Relaxed structures: Al0.3125Ga0.6875As0.6875Sb0.3125/AlAs on GaAs(001)

Each layer is strained to the substrate's lattice, and an alloy is one quasirandom cell.

Bulk Al0.3125Ga0.6875As0.6875Sb0.3125, strained in its (001) plane (5 Al, 11 As, 11 Ga and 5 Sb atoms), relaxed in r2SCAN+rVV10:
32
Lattice="7.9917 0 0 0 7.9917 0 0 0 11.8813" pbc="T T T"
Al 3.982 0.011 0.777
Al 0.016 0.111 0.845
Ga 0.003 3.897 0.838
Ga 3.997 3.985 0.791
As 2.007 0.042 2.235
As 5.99 0.029 2.234
As 1.999 3.962 2.228
As 5.998 3.967 2.226
Al 1.912 5.996 3.579
Ga 6.076 5.975 3.62
Ga 2.006 2.006 3.695
Ga 5.986 2.017 3.706
As 0.014 2.015 5.123
As 3.982 2.029 5.114
As 0.023 5.97 5.11
Sb 3.985 5.974 5.136
Ga 0.006 7.985 6.508
Ga 4.002 0.119 6.569
Ga 0.079 3.993 6.598
Ga 3.913 3.887 6.668
Sb 1.997 0.031 8.156
Sb 6.004 0.029 8.161
As 1.992 3.945 8.157
Sb 5.999 3.964 8.168
Ga 2.08 5.895 9.63
Ga 6.016 2 9.835
Al 1.992 2.089 9.76
Al 5.864 5.991 9.758
As 0.027 2.006 11.218
As 3.987 2.009 11.214
Sb 0.019 5.985 11.206
As 3.946 5.981 11.233

A superlattice of the two layers (32 Al, 42 As, 16 Ga and 6 Sb atoms), relaxed in r2SCAN:
96
Lattice="7.9917 0 0 0 7.9917 0 0 0 34.8633" pbc="T T T"
Ga -0.001 3.967 0.747
Al 4.009 0.002 0.815
Al 7.98 0.02 0.774
Ga 4 3.994 0.793
As 1.978 0.02 2.193
As 6.016 0.016 2.244
As 1.976 3.98 2.188
As 6.02 3.981 2.198
Ga 1.982 2.002 3.648
Al 1.904 5.996 3.569
Ga 6.08 5.968 3.625
Ga 6.009 2.025 3.684
As 0.019 2.017 5.123
As 3.975 2.03 5.072
As 0.026 5.967 5.117
Sb 3.979 5.97 5.129
Ga 0.005 7.985 6.512
Ga 3.999 0.125 6.554
Ga 0.079 3.992 6.606
Ga 3.907 3.878 6.656
Sb 2 0.032 8.16
Sb 5.996 0.03 8.164
As 1.994 3.941 8.162
Sb 5.99 3.962 8.172
Ga 2.079 5.892 9.64
Ga 6.013 2 9.848
Al 1.992 2.091 9.771
Al 5.86 5.99 9.769
As 0.028 2.011 11.233
As 3.981 2.014 11.233
Sb 0.018 5.981 11.227
As 3.943 5.979 11.25
Al 3.969 0.013 12.673
Al 0.025 0.117 12.742
Ga 3.993 3.986 12.704
Ga 0.001 3.893 12.756
As 5.987 0.036 14.107
As 5.992 3.964 14.149
As 2.006 0.046 14.155
As 1.999 3.96 14.158
Al 1.901 5.999 15.508
Ga 6.075 6.004 15.508
Ga 2.017 2.004 15.641
Ga 5.973 1.991 15.616
As 7.985 1.997 17.041
As -0.001 5.999 17.032
Sb 3.995 5.996 17.04
As 4.003 1.995 17.087
Al 7.99 0.004 18.476
Al 7.988 3.995 18.47
Al 4.001 0.086 18.591
Al 4.004 3.909 18.586
As 1.97 0.016 19.956
As 6.026 0.017 19.962
As 1.97 3.982 19.95
As 6.027 3.981 19.961
Al 1.973 2 21.397
Al 6.024 1.999 21.402
Al 1.994 5.993 21.367
Al 6.002 5.994 21.372
As 0.004 1.999 22.847
As 3.997 1.999 22.795
As 0.003 5.994 22.808
As 3.997 5.994 22.792
Al 3.998 0 24.226
Al 0.003 4.005 24.248
Al 3.998 3.997 24.227
Al 0.003 7.984 24.248
As 2.006 3.999 25.664
As 5.991 3.999 25.663
As 2.006 7.99 25.664
As 5.991 7.99 25.663
Al 2.002 1.999 27.089
Al 5.995 1.999 27.09
Al 2.003 5.994 27.091
Al 5.994 5.994 27.092
As 0.003 1.999 28.516
As 3.997 1.999 28.518
As 0.003 5.994 28.516
As 3.998 5.993 28.516
Al 0.003 0 29.944
Al 0.004 3.997 29.946
Al 3.996 3.999 29.942
Al 3.997 7.989 29.94
As 2.003 4 31.374
As 5.992 4 31.366
As 2.004 7.988 31.369
As 5.992 7.987 31.365
Al 2.011 1.997 32.791
Al 5.984 2 32.781
Al 2 5.995 32.807
Al 5.994 5.992 32.8
As 4.003 1.99 34.23
As 7.988 1.985 34.18
As 4.001 6.002 34.236
As 7.989 5.999 34.225
